Relaxed surfaces of Au2Cs2Pd (Cmce)

Miller indices refer to the conventional cell with roughly a = 5.5 Å, b = 12.3 Å, c = 8.8 Å. A slab's termination, or an adsorbate's site, needn't be the most stable one. Unless it was free, the lattice is the bulk crystal's, which may come from another functional.

A (010) slab (8 Au, 8 Cs and 4 Pd atoms), relaxed in r2SCAN+rVV10:
20
Lattice="5.4978 0 0 0 8.8399 0 0 0 26.4911" pbc="T T F"
Cs 2.749 4.995 8.096
Cs 0 8.265 8.096
Au 1.374 2.21 9.473
Au 4.123 2.21 9.473
Pd 2.749 0.006 10.244
Pd 0 4.414 10.244
Au 1.374 6.63 10.938
Au 4.123 6.63 10.938
Cs 0 0.788 12.267
Cs 2.749 3.632 12.267
Cs 0 5.208 14.224
Cs 2.749 8.052 14.224
Au 1.374 2.21 15.553
Au 4.123 2.21 15.553
Pd 2.749 4.426 16.247
Pd 0 8.834 16.247
Au 1.374 6.63 17.018
Au 4.123 6.63 17.018
Cs 2.749 0.575 18.395
Cs 0 3.845 18.395

A (010) slab with H added as an adsorbate (16 Au, 16 Cs, 1 H and 8 Pd atoms), relaxed in r2SCAN+rVV10 with the first 20 atoms held:
41
Lattice="5.4978 8.8399 0 -5.4978 8.8399 0 0 0 26.4911" pbc="T T F"
Cs -2.749 4.995 6.846
Cs 2.749 4.995 6.846
Cs 0 8.265 6.846
Cs 0 17.105 6.846
Au -1.374 2.21 8.223
Au 1.374 2.21 8.223
Au -1.374 11.05 8.223
Au 1.374 11.05 8.223
Pd 0 4.414 8.994
Pd -2.749 8.846 8.994
Pd 2.749 8.846 8.994
Pd 0 13.254 8.994
Au -4.123 6.63 9.688
Au -1.374 6.63 9.688
Au 1.374 6.63 9.688
Au 4.123 6.63 9.688
Cs 0 0.788 11.017
Cs 0 9.628 11.017
Cs -2.749 12.472 11.017
Cs 2.749 12.472 11.017
Cs 0 5.196 12.976
Cs -2.775 8.067 12.986
Cs 2.775 8.067 12.986
Cs 0 14.02 12.957
Au -1.364 2.208 14.331
Au 1.364 2.208 14.331
Au -1.382 11.037 14.304
Au 1.382 11.037 14.304
Pd 0 8.805 14.907
Pd -2.716 13.281 14.978
Pd 2.716 13.281 14.978
Pd 0 0.219 15.662
Au -1.378 6.628 15.747
Au 1.378 6.628 15.747
Au -4.128 6.685 15.744
Au 4.128 6.685 15.744
Cs 0 12.755 17.089
Cs 0 3.829 17.183
Cs -2.55 9.424 17.243
Cs 2.55 9.424 17.243
H 0 0.7 17.269

A (010) slab with H added as an adsorbate (16 Au, 16 Cs, 1 H and 8 Pd atoms), relaxed in r2SCAN+rVV10 with the first 20 atoms held:
41
Lattice="5.4978 8.8399 0 -5.4978 8.8399 0 0 0 26.4911" pbc="T T F"
Cs -2.749 4.995 6.846
Cs 2.749 4.995 6.846
Cs 0 8.265 6.846
Cs 0 17.105 6.846
Au -1.374 2.21 8.223
Au 1.374 2.21 8.223
Au -1.374 11.05 8.223
Au 1.374 11.05 8.223
Pd 0 4.414 8.994
Pd -2.749 8.846 8.994
Pd 2.749 8.846 8.994
Pd 0 13.254 8.994
Au -4.123 6.63 9.688
Au -1.374 6.63 9.688
Au 1.374 6.63 9.688
Au 4.123 6.63 9.688
Cs 0 0.788 11.017
Cs 0 9.628 11.017
Cs -2.749 12.472 11.017
Cs 2.749 12.472 11.017
Cs -0.009 5.21 13.001
Cs -2.747 8.061 12.998
Cs 2.749 8.073 12.973
Cs 0.007 14.052 12.997
Au -1.372 2.215 14.312
Au 1.375 2.226 14.298
Au -1.373 11.066 14.297
Au 1.372 11.059 14.309
Pd 2.75 4.447 14.982
Pd -5.469 8.843 15.01
Pd -0.027 8.844 15.012
Pd 2.751 13.195 15.235
Au 1.395 6.655 15.776
Au 4.108 6.654 15.776
Au -1.321 6.671 15.86
Au 1.328 15.51 15.851
H -2.727 5.506 16.516
Cs 0.111 3.831 17.187
Cs -2.749 9.468 17.174
Cs 2.749 9.452 17.154
Cs -0.1 12.672 17.183

A (010) slab with CO added as an adsorbate (16 Au, 1 C, 16 Cs, 1 O and 8 Pd atoms), relaxed in r2SCAN+rVV10 with the first 20 atoms held:
42
Lattice="5.4978 8.8399 0 -5.4978 8.8399 0 0 0 26.4911" pbc="T T F"
Cs -2.749 4.995 6.846
Cs 2.749 4.995 6.846
Cs 0 8.265 6.846
Cs 0 17.105 6.846
Au -1.374 2.21 8.223
Au 1.374 2.21 8.223
Au -1.374 11.05 8.223
Au 1.374 11.05 8.223
Pd 0 4.414 8.994
Pd -2.749 8.846 8.994
Pd 2.749 8.846 8.994
Pd 0 13.254 8.994
Au -4.123 6.63 9.688
Au -1.374 6.63 9.688
Au 1.374 6.63 9.688
Au 4.123 6.63 9.688
Cs 0 0.788 11.017
Cs 0 9.628 11.017
Cs -2.749 12.472 11.017
Cs 2.749 12.472 11.017
Cs 0.03 5.25 12.973
Cs 2.749 8.081 12.953
Cs -0.03 14.09 12.973
Cs -2.749 8.043 13.05
Au -1.355 2.236 14.292
Au 1.379 2.241 14.306
Au -1.379 11.081 14.306
Au 1.355 11.076 14.292
Pd 2.749 4.458 14.992
Pd -5.475 8.87 15.045
Pd -0.023 8.87 15.045
Pd 2.749 13.209 15.122
Au 1.41 6.68 15.768
Au 4.088 6.68 15.768
Au -1.267 6.688 15.939
Au 1.267 15.528 15.939
C -2.749 5.373 16.811
Cs 2.749 9.555 17.134
Cs -2.749 9.524 17.205
Cs 0.161 3.823 17.277
Cs -0.161 12.663 17.277
O -2.749 4.952 17.963

A (010) slab with CO added as an adsorbate (16 Au, 1 C, 16 Cs, 1 O and 8 Pd atoms), relaxed in r2SCAN+rVV10 with the first 20 atoms held:
42
Lattice="5.4978 8.8399 0 -5.4978 8.8399 0 0 0 26.4911" pbc="T T F"
Cs -2.749 4.995 6.846
Cs 2.749 4.995 6.846
Cs 0 8.265 6.846
Cs 0 17.105 6.846
Au -1.374 2.21 8.223
Au 1.374 2.21 8.223
Au -1.374 11.05 8.223
Au 1.374 11.05 8.223
Pd 0 4.414 8.994
Pd -2.749 8.846 8.994
Pd 2.749 8.846 8.994
Pd 0 13.254 8.994
Au -4.123 6.63 9.688
Au -1.374 6.63 9.688
Au 1.374 6.63 9.688
Au 4.123 6.63 9.688
Cs 0 0.788 11.017
Cs 0 9.628 11.017
Cs -2.749 12.472 11.017
Cs 2.749 12.472 11.017
Cs 0 5.23 12.972
Cs -2.764 8.039 12.978
Cs 2.764 8.039 12.978
Cs 0 14.077 12.986
Au -1.376 2.236 14.284
Au 1.376 2.236 14.284
Au -1.373 11.06 14.263
Au 1.373 11.06 14.263
Pd 0 8.79 14.833
Pd 0 0.022 14.994
Pd -2.765 4.448 15
Pd 2.765 4.448 15
Au -4.126 6.666 15.808
Au 4.126 6.666 15.808
Au -1.383 6.631 15.855
Au 1.383 6.631 15.855
Cs 0 3.789 17.144
Cs -2.666 9.459 17.118
Cs 2.666 9.459 17.118
Cs 0 12.686 17.103
C 0 6.977 17.849
O 0 8.026 18.389

A (010) slab (16 Au, 16 Cs and 8 Pd atoms), relaxed in r2SCAN+rVV10 with the first 20 atoms held:
40
Lattice="5.4978 8.8399 0 -5.4978 8.8399 0 0 0 26.4911" pbc="T T F"
Cs -2.749 4.995 6.846
Cs 2.749 4.995 6.846
Cs 0 8.265 6.846
Cs 0 17.105 6.846
Au -1.374 2.21 8.223
Au 1.374 2.21 8.223
Au -1.374 11.05 8.223
Au 1.374 11.05 8.223
Pd 0 4.414 8.994
Pd -2.749 8.846 8.994
Pd 2.749 8.846 8.994
Pd 0 13.254 8.994
Au -4.123 6.63 9.688
Au -1.374 6.63 9.688
Au 1.374 6.63 9.688
Au 4.123 6.63 9.688
Cs 0 0.788 11.017
Cs 0 9.628 11.017
Cs -2.749 12.472 11.017
Cs 2.749 12.472 11.017
Cs -0.001 5.216 12.979
Cs -2.745 8.048 12.978
Cs 2.744 8.048 12.978
Cs -0.001 14.051 12.975
Au 1.373 2.21 14.289
Au -1.376 11.051 14.298
Au 1.373 11.05 14.298
Au 4.122 11.05 14.289
Pd -2.748 4.426 14.998
Pd 2.744 4.427 14.997
Pd -0.002 8.84 15.016
Pd -0.002 17.672 14.987
Au -1.377 6.632 15.779
Au 1.373 6.632 15.778
Au 4.122 6.629 15.77
Au 1.372 15.469 15.77
Cs -0.002 3.843 17.133
Cs -2.764 9.418 17.138
Cs 2.759 9.418 17.138
Cs -0.002 12.682 17.138
